Relaxed structures from a DFT study of the midpoint of the slip by 1/6[11-2] on (111) in a random fcc Ag0.917Zn0.083 alloy

They can include metastable forms and reference structures, such as a clean host or a free molecule. Learned potentials proposed many of the starting structures, and made any amorphous part.

The alloy (Ag66Zn6), relaxed in r2SCAN with the slip held at 50% of its length:
72
Lattice="8.6639 -5.0021 0 0 10.0042 0 -0.722 0.4168 14.1951" pbc="T T T"
Ag 2.158 -1.212 1.226
Ag 7.949 -1.229 1.343
Ag 3.597 1.238 1.262
Ag 5.061 3.747 1.305
Ag 6.522 6.215 1.332
Ag 0.685 6.329 1.349
Ag 3.612 6.262 1.335
Ag 5.088 -1.253 1.372
Ag 0.702 1.255 1.379
Ag 6.527 1.297 1.4
Ag 2.15 3.779 1.354
Zn 7.936 3.758 1.359
Ag 0.699 9.524 3.646
Ag 5.078 -2.92 3.697
Ag 7.942 -2.914 3.713
Ag 3.602 -0.416 3.667
Ag 6.53 -0.363 3.746
Ag 2.157 2.089 3.693
Ag 5.034 2.081 3.689
Zn 7.949 2.082 3.695
Ag 6.532 4.525 3.655
Ag 0.693 4.644 3.73
Ag 3.612 4.588 3.694
Ag 2.168 7.092 3.671
Ag 2.153 0.394 6.023
Ag 6.53 2.863 6.012
Ag 5.082 5.407 6.026
Ag 0.69 7.859 6.011
Ag 3.608 7.906 6.038
Ag 6.515 -2.06 6.064
Ag 5.054 0.409 6.067
Zn 7.93 0.412 6.056
Ag 0.725 2.944 6.071
Ag 3.596 2.915 6.069
Ag 2.154 5.394 6.075
Ag 7.95 5.402 6.051
Ag 5.041 -1.253 8.423
Ag 7.964 -1.246 8.391
Ag 6.526 1.246 8.396
Ag 0.731 1.27 8.403
Ag 3.597 1.271 8.413
Zn 2.172 3.738 8.415
Ag 5.045 3.745 8.381
Ag 7.947 3.733 8.432
Ag 0.71 6.228 8.391
Ag 3.595 6.223 8.388
Ag 6.498 6.246 8.41
Ag 2.161 8.755 8.385
Ag 2.158 2.089 10.749
Ag 0.715 4.59 10.736
Ag 3.597 4.568 10.712
Ag 2.135 7.083 10.732
Ag 7.921 -2.925 10.781
Ag 3.594 -0.394 10.787
Ag 6.507 -0.394 10.762
Ag 5.119 2.085 10.761
Zn 7.94 2.08 10.757
Ag 6.521 4.555 10.775
Ag 5.034 7.089 10.757
Ag 0.715 9.59 10.777
Ag 0.722 7.904 13.049
Ag 6.487 -2.066 13.12
Ag 3.577 -2.037 13.123
Zn 2.165 0.43 13.059
Ag 7.95 0.431 13.089
Ag 0.738 2.887 13.131
Ag 3.607 2.909 13.07
Ag 2.176 5.409 13.106
Ag 5.046 5.434 13.08
Ag 5.026 0.443 13.154
Ag 6.525 2.934 13.17
Ag 7.966 5.397 13.194

The alloy (Ag66Zn6), relaxed in r2SCAN with the slip held at 50% of its length:
72
Lattice="8.6639 -5.0021 0 0 10.0042 0 0 -0.8337 14.1917" pbc="T T T"
Ag 2.878 -1.628 1.206
Ag 1.449 0.807 1.235
Ag 4.324 0.839 1.239
Ag 5.777 3.344 1.234
Zn 8.651 3.359 1.211
Ag 7.237 -4.202 1.252
Ag 5.8 -1.665 1.279
Ag 7.259 0.882 1.328
Ag 0.009 3.335 1.257
Ag 2.874 3.353 1.285
Ag 1.402 5.902 1.327
Ag 4.326 5.857 1.258
Ag 7.264 3.286 3.603
Ag 1.408 8.282 3.593
Ag 4.32 -1.674 3.668
Ag 7.251 -1.604 3.716
Ag 0.011 0.843 3.68
Ag 2.874 0.843 3.676
Ag 5.764 0.831 3.687
Zn 8.662 0.811 3.718
Ag 4.341 3.334 3.684
Ag 1.414 3.392 3.727
Ag 2.891 5.821 3.695
Ag 5.798 5.847 3.674
Ag 7.239 -3.309 6.034
Ag 2.871 -0.86 6.003
Zn 8.652 -0.832 6.042
Ag 7.246 1.624 5.997
Ag 5.804 4.157 6.006
Ag 1.412 6.614 6
Ag 4.336 6.65 6.04
Ag 0.009 9.153 6.019
Ag 5.777 -0.843 6.053
Ag 1.448 1.688 6.056
Ag 4.316 1.662 6.058
Ag 2.877 4.135 6.081
Ag 5.769 -2.505 8.408
Ag 1.456 0.017 8.384
Ag 4.32 0.017 8.395
Ag 7.246 -0.001 8.38
Ag 0.024 2.512 8.361
Zn 2.896 2.481 8.413
Ag 5.76 2.497 8.369
Ag 1.43 4.981 8.384
Ag 4.314 4.969 8.389
Ag 7.219 4.997 8.377
Ag 0.005 7.486 8.409
Ag 2.883 7.502 8.374
Ag 8.646 -4.168 10.737
Ag 7.237 -1.641 10.744
Ag 2.886 0.833 10.74
Ag 5.83 0.834 10.742
Ag 1.441 3.344 10.723
Ag 4.314 3.317 10.719
Ag 7.234 3.311 10.742
Zn 0.008 5.833 10.749
Ag 2.844 5.835 10.743
Ag 5.758 5.836 10.739
Ag 4.317 -1.65 10.766
Ag 1.444 8.329 10.763
Ag 7.218 -3.33 13.097
Zn 2.901 -0.814 13.071
Ag 5.766 -0.827 13.12
Ag 1.458 1.649 13.092
Ag 4.319 1.649 13.087
Ag 7.244 1.665 13.105
Ag 0.005 4.187 13.087
Ag 2.878 4.171 13.116
Ag 5.763 4.174 13.075
Ag 1.432 6.687 13.101
Ag 4.315 6.703 13.092
Ag 0.024 9.164 13.113

The alloy (Ag66Zn6), relaxed in r2SCAN with the slip held at 50% of its length:
72
Lattice="8.6639 -5.0021 0 0 10.0042 0 0.722 0.4168 14.1987" pbc="T T T"
Ag 5.791 -1.66 1.242
Ag 8.677 -1.656 1.24
Ag 1.451 0.812 1.228
Ag 4.32 0.844 1.229
Ag 5.781 3.343 1.221
Zn 8.657 3.337 1.233
Ag 7.241 5.812 1.229
Ag 4.33 5.85 1.236
Ag 2.87 8.364 1.203
Ag 7.25 0.89 1.271
Ag 2.872 3.362 1.273
Ag 1.411 5.891 1.28
Ag 7.258 4.114 3.542
Ag 8.67 -3.334 3.595
Ag 4.323 -0.832 3.586
Ag 7.224 -0.803 3.587
Ag 2.87 1.675 3.606
Ag 5.784 1.67 3.617
Zn 8.674 1.652 3.596
Ag 4.344 4.172 3.606
Ag 2.896 6.676 3.601
Ag 5.797 6.667 3.581
Ag 1.41 9.113 3.565
Ag 1.408 4.244 3.679
Ag 7.976 2.85 5.947
Ag 5.053 -2.108 6.011
Ag 7.961 -2.061 6.011
Ag 0.733 0.4 6.017
Ag 3.612 0.403 6.016
Ag 6.51 0.405 6.041
Ag 2.166 2.932 6.048
Ag 5.033 2.917 6.05
Zn 0.704 5.429 6.032
Ag 3.567 5.389 6.043
Ag 6.514 5.393 5.981
Ag 2.157 7.891 6.033
Ag 7.935 -3.758 8.362
Ag 3.614 -1.252 8.378
Ag 6.491 -1.255 8.388
Ag 2.18 1.268 8.383
Ag 5.048 1.27 8.392
Ag 7.972 1.254 8.365
Zn 3.612 3.739 8.39
Ag 6.487 3.746 8.351
Ag 0.741 3.758 8.351
Ag 2.153 6.226 8.374
Ag 5.031 6.214 8.362
Ag 0.723 8.74 8.401
Ag 6.478 -2.917 10.721
Ag 7.958 -0.391 10.725
Ag 0.703 2.084 10.727
Ag 3.608 2.085 10.735
Ag 6.554 2.087 10.731
Ag 2.163 4.59 10.708
Ag 5.037 4.567 10.7
Ag 7.958 4.564 10.73
Zn 0.728 7.085 10.727
Ag 3.568 7.082 10.729
Ag 2.163 -0.424 10.758
Ag 5.039 -0.398 10.757
Ag 5.032 -2.053 13.081
Ag 7.941 -2.079 13.081
Ag 0.75 0.41 13.109
Zn 3.617 0.432 13.076
Ag 6.48 0.427 13.104
Ag 2.18 2.899 13.087
Ag 5.042 2.903 13.08
Ag 7.972 2.922 13.09
Ag 0.726 5.434 13.06
Ag 3.604 5.42 13.098
Ag 6.488 5.424 13.061
Ag 2.154 7.937 13.09

The alloy (Ag66Zn6), relaxed in r2SCAN with the slip held at 50% of its length:
72
Lattice="8.6639 -5.0021 0 0 10.0042 0 -0.722 0.4168 14.1958" pbc="T T T"
Ag 5.795 -1.655 1.245
Ag 2.872 -1.639 1.189
Ag 1.448 0.815 1.206
Ag 4.315 0.837 1.213
Ag 0.01 3.349 1.228
Ag 5.785 3.342 1.215
Ag 7.242 5.811 1.23
Ag 4.331 5.854 1.225
Zn -0.006 8.342 1.222
Ag 7.25 0.881 1.251
Ag 2.874 3.359 1.255
Ag 1.408 5.893 1.264
Ag 1.413 9.121 3.534
Ag 5.794 -3.337 3.579
Ag 4.329 -0.837 3.584
Ag 7.252 -0.781 3.606
Ag 0.014 1.668 3.589
Ag 2.863 1.67 3.591
Ag 5.776 1.663 3.576
Ag 7.254 4.114 3.554
Ag 1.42 4.219 3.642
Ag 4.326 4.175 3.594
Zn 0 6.673 3.572
Ag 2.891 6.665 3.586
Ag 7.224 -2.491 5.915
Ag 2.875 -0.011 5.919
Ag 7.265 2.443 5.914
Ag 4.346 2.478 5.92
Zn -0.015 5.007 5.9
Ag 5.797 4.979 5.92
Ag 1.417 7.459 5.88
Ag 5.796 -0.015 5.964
Ag 1.432 2.547 6.018
Ag 2.858 4.969 6.031
Ag 4.323 7.483 5.954
Ag 0.005 9.998 5.951
Ag 6.501 -3.753 8.346
Ag 7.996 -1.244 8.28
Ag 5.008 3.76 8.344
Ag 0.723 6.211 8.293
Ag 2.163 8.74 8.333
Ag 5.056 -1.246 8.379
Ag 0.732 1.245 8.386
Ag 3.591 1.271 8.353
Ag 6.508 1.268 8.391
Zn 2.174 3.733 8.425
Ag 7.939 3.724 8.385
Ag 3.597 6.242 8.393
Ag 7.926 -2.912 10.707
Ag 3.593 -0.403 10.73
Ag 6.519 -0.399 10.707
Ag 2.167 2.08 10.725
Ag 5.1 2.087 10.721
Zn 7.957 2.082 10.703
Ag 0.713 4.597 10.672
Ag 3.593 4.571 10.71
Ag 6.516 4.564 10.712
Ag 2.111 7.086 10.71
Ag 5.042 7.089 10.722
Ag 0.72 9.575 10.742
Ag 7.948 0.433 13.034
Ag 7.969 -4.591 13.091
Ag 3.588 -2.053 13.064
Ag 6.499 -2.079 13.075
Zn 2.171 0.428 13.055
Ag 5.035 0.422 13.082
Ag 0.736 2.903 13.065
Ag 3.6 2.901 13.072
Ag 6.527 2.922 13.073
Ag 2.157 5.422 13.082
Ag 5.049 5.423 13.056
Ag 0.707 7.939 13.076

The alloy (Ag66Zn6), relaxed in r2SCAN with the slip held at 50% of its length:
72
Lattice="8.6639 -5.0021 0 0 10.0042 0 0 -0.8337 14.1947" pbc="T T T"
Ag 7.235 -4.195 1.203
Ag 5.801 -1.655 1.239
Ag 2.878 -1.636 1.184
Ag 1.447 0.808 1.19
Ag 4.32 0.838 1.197
Ag 7.253 0.888 1.246
Ag 5.78 3.345 1.194
Zn 8.653 3.335 1.211
Ag 0.007 3.352 1.208
Ag 2.872 3.357 1.234
Ag 4.331 5.85 1.21
Ag 1.412 5.896 1.248
Ag 1.416 -0.89 3.532
Ag 7.253 4.112 3.531
Ag 5.798 -3.337 3.565
Ag 4.335 -0.836 3.577
Ag 7.254 -0.771 3.605
Ag 0.007 1.669 3.556
Ag 2.872 1.662 3.569
Ag 5.767 1.668 3.572
Ag 1.412 4.228 3.612
Ag 4.327 4.169 3.577
Zn -0.001 6.67 3.576
Ag 2.891 6.669 3.574
Ag 4.332 -2.524 5.935
Ag 7.232 -2.473 5.909
Ag 0.011 -0.003 5.91
Ag 2.879 -0.028 5.92
Zn 8.651 0.008 5.937
Ag 7.253 2.445 5.892
Ag 1.446 2.523 5.926
Ag 4.319 2.493 5.944
Ag 5.796 4.99 5.901
Ag 1.415 7.435 5.902
Ag 5.788 -0.005 5.961
Ag 2.864 4.975 5.978
Ag 0.008 3.341 8.222
Ag 5.78 3.323 8.248
Ag 7.215 -4.164 8.262
Ag 2.878 -1.681 8.281
Ag 5.754 -1.687 8.3
Ag 7.258 0.831 8.318
Ag 1.471 0.879 8.286
Ag 4.324 0.855 8.31
Zn 2.901 3.314 8.256
Ag 1.417 5.801 8.33
Ag 4.303 5.775 8.295
Ag 0.013 8.362 8.262
Ag 4.302 3.324 10.629
Ag 1.457 3.355 10.62
Ag 8.652 -4.168 10.693
Ag 4.319 -1.655 10.735
Ag 7.247 -1.626 10.685
Ag 2.878 0.791 10.747
Ag 5.814 0.838 10.717
Ag 7.23 3.306 10.685
Zn 0.002 5.846 10.731
Ag 2.857 5.844 10.731
Ag 5.771 5.852 10.695
Ag 1.429 8.307 10.72
Zn 2.896 -0.825 13.047
Ag 1.45 1.656 13.05
Ag 4.321 1.656 13.049
Ag 0.013 4.184 13.015
Ag 5.761 4.17 13.019
Ag 7.216 -3.329 13.054
Ag 5.765 -0.828 13.077
Ag 7.248 1.672 13.064
Ag 2.881 4.162 13.059
Ag 1.432 6.694 13.076
Ag 4.318 6.699 13.066
Ag 0.02 9.164 13.07

The alloy (Ag66Zn6), relaxed in r2SCAN with the slip held at 50% of its length:
72
Lattice="8.6639 -5.0021 0 0 10.0042 0 0.722 0.4168 14.1953" pbc="T T T"
Ag 5.803 -1.654 1.236
Ag 8.669 -1.643 1.196
Ag 1.44 0.812 1.186
Ag 4.316 0.843 1.187
Ag 7.253 0.888 1.208
Ag 5.79 3.336 1.163
Zn 8.642 3.336 1.176
Ag 2.874 3.36 1.22
Ag 4.336 5.845 1.207
Ag 7.24 5.81 1.197
Ag 1.407 5.89 1.223
Ag 2.882 8.364 1.19
Ag 5.77 1.667 3.546
Zn 8.665 1.666 3.54
Ag 7.253 4.112 3.51
Ag 1.409 9.116 3.518
Ag 8.668 -3.329 3.554
Ag 4.331 -0.835 3.563
Ag 7.256 -0.77 3.591
Ag 2.869 1.666 3.558
Ag 1.415 4.224 3.6
Ag 4.334 4.164 3.559
Ag 2.89 6.665 3.559
Ag 5.799 6.669 3.562
Ag 7.237 -2.467 5.914
Ag 2.871 -0.026 5.903
Ag 5.781 -0.004 5.933
Zn 8.661 -0.004 5.916
Ag 1.446 2.523 5.933
Ag 4.315 2.489 5.929
Ag 7.251 2.452 5.865
Ag 5.799 4.989 5.89
Ag 8.67 4.996 5.909
Ag 1.411 7.44 5.876
Ag 4.334 7.485 5.923
Ag 2.878 4.969 5.952
Ag 8.688 -1.661 8.242
Ag 5.752 3.324 8.236
Ag 5.765 -1.663 8.301
Ag 4.318 0.846 8.29
Ag 7.249 0.828 8.251
Ag 1.463 0.859 8.281
Zn 2.898 3.31 8.284
Ag 8.662 3.32 8.264
Ag 1.436 5.815 8.257
Ag 4.314 5.804 8.273
Ag 7.217 5.84 8.257
Ag 2.888 8.332 8.267
Ag 8.65 -3.338 10.63
Ag 7.265 -0.797 10.633
Ag 5.847 1.675 10.613
Zn 8.668 1.666 10.576
Ag 1.462 4.157 10.576
Ag 4.317 4.159 10.597
Ag 7.213 4.158 10.592
Ag 2.834 6.672 10.637
Ag 5.753 6.687 10.627
Ag 1.397 9.132 10.615
Ag 4.313 -0.803 10.693
Ag 2.901 1.647 10.672
Ag 5.023 2.897 13.026
Ag 7.968 2.902 12.982
Ag 0.709 5.443 12.955
Ag 6.499 5.413 13.02
Ag 5.052 -2.067 13.069
Ag 7.94 -2.085 13.056
Ag 0.758 0.407 13.054
Zn 3.621 0.439 13.068
Ag 6.459 0.413 13.065
Ag 2.163 2.915 13.05
Ag 3.605 5.426 13.051
Ag 2.19 7.972 13.078

The alloy (Ag66Zn6), relaxed in r2SCAN with the slip held at 50% of its length:
72
Lattice="8.6639 -5.0021 0 0 10.0042 0 -0.722 0.4168 14.1953" pbc="T T T"
Ag 8.013 -1.258 1.344
Ag 5.067 -1.231 1.285
Ag 6.479 1.22 1.264
Ag 3.563 1.289 1.343
Ag 5 3.749 1.32
Ag 7.919 3.734 1.331
Ag 0.767 6.216 1.324
Ag 2.152 8.757 1.327
Ag 6.483 -3.742 1.361
Ag 0.715 1.261 1.365
Zn 2.17 3.753 1.381
Ag 3.628 6.264 1.382
Zn 5.064 -2.893 3.674
Ag 7.918 -2.907 3.721
Ag 3.629 -0.442 3.676
Ag 6.484 -0.429 3.667
Ag 2.165 2.099 3.693
Ag 5.054 2.089 3.69
Ag 7.931 2.08 3.656
Ag 0.751 4.591 3.706
Ag 3.602 4.606 3.7
Ag 6.48 4.617 3.684
Ag 2.19 7.08 3.715
Ag 0.719 9.583 3.7
Ag 6.481 -2.072 6.028
Ag 2.172 0.423 6.048
Ag 7.947 0.421 6.024
Ag 6.5 2.936 6.035
Zn 2.163 5.423 6.041
Ag 5.044 5.452 6.005
Ag 0.739 7.886 6.043
Ag 3.612 7.899 6.024
Ag 7.964 -4.572 6.067
Ag 5.037 0.442 6.054
Ag 0.753 2.967 6.092
Ag 3.577 2.981 6.081
Ag 6.5 -3.747 8.398
Ag 7.936 -1.25 8.411
Ag 5.035 -1.249 8.4
Ag 0.755 1.307 8.447
Ag 3.575 1.305 8.439
Ag 6.497 1.251 8.394
Zn 2.167 3.753 8.417
Ag 5.056 3.756 8.398
Ag 7.965 3.752 8.396
Ag 0.759 6.189 8.366
Ag 3.581 6.197 8.358
Ag 2.17 8.748 8.403
Ag 7.969 2.071 10.721
Ag 0.755 4.531 10.749
Ag 3.573 4.531 10.734
Ag 5.04 7.061 10.737
Ag 7.956 -2.919 10.795
Ag 0.742 -0.391 10.76
Ag 3.606 -0.395 10.771
Ag 6.482 -0.426 10.77
Zn 2.144 2.083 10.781
Ag 5.048 2.057 10.767
Ag 6.502 4.576 10.75
Ag 2.171 7.062 10.761
Ag 7.943 -4.579 13.132
Ag 3.607 -2.081 13.102
Ag 6.467 -2.063 13.126
Ag 2.202 0.426 13.098
Zn 5.065 0.395 13.084
Ag 7.903 0.421 13.087
Ag 3.634 2.866 13.075
Ag 6.496 2.9 13.084
Ag 5.049 5.412 13.101
Ag 0.72 7.921 13.097
Ag 0.748 2.934 13.17
Ag 2.153 5.395 13.198

The alloy (Ag66Zn6), relaxed in r2SCAN with the slip held at 50% of its length:
72
Lattice="8.6639 -5.0021 0 0 10.0042 0 0 -0.8337 14.1947" pbc="T T T"
Ag 5.766 -1.624 1.211
Ag 7.207 0.821 1.223
Ag 4.317 0.864 1.237
Ag 0.038 3.331 1.24
Zn 2.89 3.325 1.226
Ag 5.745 3.327 1.227
Ag 7.19 -4.158 1.328
Ag 2.876 -1.668 1.264
Ag 1.454 0.863 1.272
Ag 8.659 3.318 1.262
Ag 1.471 5.794 1.272
Ag 4.345 5.816 1.337
Ag 7.212 -1.688 3.647
Ag 1.482 3.337 3.64
Ag 4.305 3.37 3.627
Ag 4.359 -1.712 3.672
Ag 0.004 0.846 3.71
Ag 2.901 0.808 3.695
Ag 5.766 0.847 3.676
Ag 8.642 0.853 3.657
Ag 7.191 3.396 3.662
Ag 2.896 5.829 3.735
Zn 5.789 5.857 3.702
Ag 1.439 8.333 3.695
Ag 7.207 -3.327 6.014
Ag 2.899 -0.83 6.047
Ag 5.767 -0.806 6.038
Ag 7.22 1.69 6.022
Ag 0.012 4.174 5.996
Zn 2.875 4.16 6.021
Ag 5.752 4.196 5.98
Ag 1.456 6.641 6.048
Ag 4.334 6.648 6.031
Ag 1.477 1.724 6.065
Ag 4.303 1.736 6.055
Ag 0.021 9.183 6.056
Ag 4.3 4.943 8.345
Ag 5.76 -2.496 8.388
Ag 8.655 -2.501 8.385
Ag 7.223 0.003 8.38
Ag 1.477 0.057 8.426
Ag 4.304 0.057 8.425
Zn 2.887 2.501 8.382
Ag 5.779 2.502 8.383
Ag 1.478 4.94 8.353
Ag 7.215 5.002 8.381
Ag 0.022 7.506 8.392
Ag 2.895 7.501 8.401
Zn 2.877 0.833 10.747
Ag 1.477 3.281 10.711
Ag 4.3 3.274 10.709
Ag 7.219 3.321 10.747
Ag 0.025 5.824 10.719
Ag 2.895 5.818 10.749
Ag 5.76 5.813 10.723
Ag 7.208 -1.671 10.76
Ag 4.335 -1.642 10.768
Ag 0.004 0.824 10.763
Ag 5.766 0.803 10.774
Ag 1.46 8.364 10.754
Ag 7.209 -3.324 13.103
Ag 2.908 -0.827 13.082
Zn 5.784 -0.843 13.105
Ag 8.653 -0.839 13.075
Ag 4.32 1.643 13.076
Ag 7.206 1.638 13.086
Ag 1.472 1.663 13.088
Ag 2.901 4.153 13.137
Ag 5.769 4.175 13.093
Ag 8.649 4.167 13.133
Ag 1.44 6.663 13.098
Ag 4.338 6.68 13.102

The alloy (Ag66Zn6), relaxed in r2SCAN with the slip held at 50% of its length:
72
Lattice="8.6639 -5.0021 0 0 10.0042 0 0.722 0.4168 14.1958" pbc="T T T"
Ag 5.777 -1.663 1.232
Ag 8.71 -1.67 1.236
Ag 4.33 0.846 1.215
Ag 7.203 0.819 1.227
Ag 1.462 0.855 1.245
Ag 5.721 3.335 1.247
Ag 8.652 3.332 1.235
Ag 7.203 5.85 1.247
Ag 2.872 8.331 1.25
Zn 2.903 3.337 1.254
Ag 1.465 5.818 1.25
Ag 4.323 5.824 1.285
Zn 5.784 6.688 3.532
Ag 8.617 -3.344 3.613
Ag 7.201 -0.854 3.604
Ag 4.342 -0.828 3.571
Ag 2.885 1.695 3.572
Ag 5.773 1.681 3.624
Ag 8.666 1.663 3.578
Ag 1.454 4.151 3.567
Ag 7.207 4.179 3.564
Ag 1.447 9.172 3.611
Ag 4.333 4.21 3.664
Ag 2.942 6.663 3.677
Ag 5.042 -2.131 5.939
Ag 6.468 5.452 5.926
Ag 7.956 -2.061 6.037
Ag 0.743 0.44 6.037
Ag 3.615 0.423 6.006
Ag 6.485 0.428 6.038
Ag 7.933 2.938 6.003
Ag 2.211 2.976 6.043
Ag 0.742 5.434 5.993
Ag 2.17 7.91 6.043
Ag 5.027 2.963 6.077
Zn 3.595 5.414 6.057
Ag 5.03 6.202 8.315
Ag 7.936 -3.758 8.363
Ag 3.624 -1.252 8.368
Ag 6.473 -1.253 8.366
Ag 2.2 1.305 8.403
Ag 5.023 1.3 8.423
Ag 7.939 1.253 8.373
Zn 3.61 3.748 8.385
Ag 0.722 3.756 8.381
Ag 6.501 3.756 8.371
Ag 2.198 6.2 8.351
Ag 0.74 8.756 8.378
Ag 6.484 -2.942 10.702
Ag 2.188 -0.392 10.727
Ag 7.925 -0.42 10.744
Ag 0.731 2.077 10.742
Zn 3.604 2.079 10.735
Ag 2.196 4.538 10.706
Ag 5.018 4.528 10.693
Ag 7.941 4.568 10.732
Ag 0.741 7.074 10.712
Ag 3.62 7.073 10.729
Ag 5.058 -0.398 10.752
Ag 6.482 2.056 10.768
Ag 5.068 -2.07 13.088
Ag 7.932 -2.067 13.081
Ag 0.717 0.413 13.097
Ag 3.637 0.423 13.062
Zn 6.503 0.405 13.098
Ag 2.195 2.914 13.08
Ag 5.039 2.899 13.077
Ag 7.92 2.887 13.089
Ag 0.703 5.414 13.071
Ag 3.616 5.403 13.119
Ag 6.489 5.416 13.071
Ag 2.167 7.915 13.078

The alloy (Ag66Zn6), relaxed in r2SCAN with the slip held at 50% of its length:
72
Lattice="8.6639 -5.0021 0 0 10.0042 0 -0.722 0.4168 14.1987" pbc="T T T"
Ag 5.774 -1.668 1.222
Ag 4.329 0.841 1.199
Ag 7.205 0.815 1.2
Ag 1.46 0.855 1.227
Ag 0.056 3.332 1.226
Zn 2.894 3.336 1.229
Ag 5.734 3.339 1.228
Ag 1.46 5.81 1.231
Ag 4.329 5.831 1.249
Ag -0.02 8.336 1.236
Ag 2.869 8.337 1.23
Ag 7.203 -4.15 1.257
Zn 5.778 -3.322 3.567
Ag 4.346 -0.851 3.574
Ag 7.214 -0.854 3.565
Ag 1.437 -0.828 3.595
Ag -0.011 1.673 3.606
Ag 2.889 1.681 3.556
Ag 5.78 1.668 3.579
Ag 1.474 4.165 3.592
Ag 4.319 4.195 3.582
Ag 7.197 4.207 3.595
Ag -0.007 6.674 3.569
Ag 2.907 6.663 3.606
Ag 7.199 -2.5 5.907
Ag 2.899 0.017 5.94
Ag 5.778 0.014 5.941
Ag 4.323 2.53 5.924
Ag 7.219 2.525 5.945
Ag 0.012 5.014 5.915
Zn 2.87 4.992 5.925
Ag 5.733 5.032 5.914
Ag 1.463 7.48 5.946
Ag 4.332 7.489 5.908
Ag 0.016 0.025 5.975
Ag 1.478 2.569 6.009
Ag 7.95 -1.253 8.339
Ag 3.574 6.177 8.278
Ag 6.51 -3.756 8.35
Ag 2.172 -1.252 8.361
Ag 5.036 -1.258 8.351
Ag 6.489 1.249 8.371
Ag 0.76 1.305 8.415
Ag 3.576 1.308 8.391
Ag 5.062 3.745 8.356
Zn 2.176 3.767 8.361
Ag 7.963 3.754 8.375
Ag 0.726 6.222 8.37
Ag 7.947 -2.926 10.736
Ag 0.743 -0.393 10.728
Ag 3.617 -0.395 10.729
Ag 6.486 -0.427 10.728
Zn 2.159 2.082 10.723
Ag 7.957 2.077 10.715
Ag 0.752 4.529 10.685
Ag 3.577 4.53 10.677
Ag 6.496 4.571 10.721
Ag 2.179 7.075 10.716
Ag 5.038 7.059 10.684
Ag 5.036 2.057 10.754
Ag 2.194 0.424 13.046
Ag 3.624 -2.065 13.069
Ag 6.486 -2.069 13.075
Zn 5.061 0.401 13.08
Ag 7.924 0.407 13.052
Ag 0.752 2.914 13.065
Ag 3.597 2.901 13.065
Ag 6.476 2.887 13.075
Ag 2.17 5.404 13.095
Ag 5.048 5.418 13.057
Ag 7.932 5.414 13.094
Ag 0.721 7.915 13.075

The alloy (Ag66Zn6), relaxed in r2SCAN with the slip held at 50% of its length:
72
Lattice="8.6639 -5.0021 0 0 10.0042 0 0 -0.8337 14.1917" pbc="T T T"
Ag 7.202 -4.15 1.238
Ag 2.871 -1.668 1.221
Ag 5.774 -1.667 1.217
Ag 4.332 0.841 1.194
Ag 7.205 0.816 1.192
Ag 1.458 0.858 1.216
Ag 0.054 3.335 1.216
Zn 2.896 3.338 1.209
Ag 5.732 3.335 1.215
Ag 8.646 3.335 1.218
Ag 1.461 5.809 1.214
Ag 4.329 5.827 1.235
Zn 5.784 -3.315 3.544
Ag 2.893 1.684 3.549
Ag 8.648 -3.33 3.589
Ag 4.344 -0.85 3.574
Ag 7.208 -0.851 3.563
Ag 1.443 -0.828 3.581
Ag 5.771 1.669 3.584
Ag 8.657 1.672 3.55
Ag 1.47 4.169 3.578
Ag 4.318 4.189 3.574
Ag 7.202 4.201 3.569
Ag 2.912 6.658 3.597
Ag 4.336 -2.522 5.902
Ag 7.204 -2.495 5.9
Ag 2.897 0.018 5.938
Ag 7.224 2.521 5.918
Ag 0.001 5.011 5.905
Zn 2.876 5 5.916
Ag 5.765 5.036 5.877
Ag 1.463 7.477 5.923
Ag 0.028 0.012 5.952
Ag 5.758 0.026 5.955
Ag 1.47 2.545 5.961
Ag 4.3 2.557 5.958
Zn 2.886 3.357 8.24
Ag 1.475 5.772 8.242
Ag 4.302 5.779 8.231
Ag 7.229 -4.168 8.274
Ag 2.899 -1.676 8.278
Ag 5.762 -1.676 8.282
Ag 8.652 -1.665 8.271
Ag 7.208 0.84 8.29
Ag 5.779 3.349 8.263
Ag 0.022 8.326 8.283
Ag 1.488 0.883 8.354
Ag 4.296 0.888 8.365
Ag 1.483 3.287 10.63
Ag 4.29 3.269 10.631
Ag 7.212 -1.673 10.718
Ag 4.337 -1.641 10.723
Ag 0.001 0.825 10.724
Zn 2.876 0.809 10.747
Ag 7.214 3.313 10.699
Ag 0.024 5.834 10.679
Ag 2.897 5.836 10.7
Ag 5.762 5.818 10.673
Ag 1.461 8.37 10.705
Ag 5.766 0.794 10.752
Ag 2.912 -0.827 13.036
Ag 8.654 -0.84 13.03
Ag 1.468 1.67 13.045
Ag 4.32 1.65 13.048
Ag 5.766 4.166 13.033
Ag 7.207 -3.317 13.063
Zn 5.789 -0.853 13.079
Ag 7.203 1.634 13.058
Ag 2.893 4.15 13.063
Ag 8.651 4.163 13.075
Ag 1.442 6.665 13.052
Ag 4.346 6.688 13.057
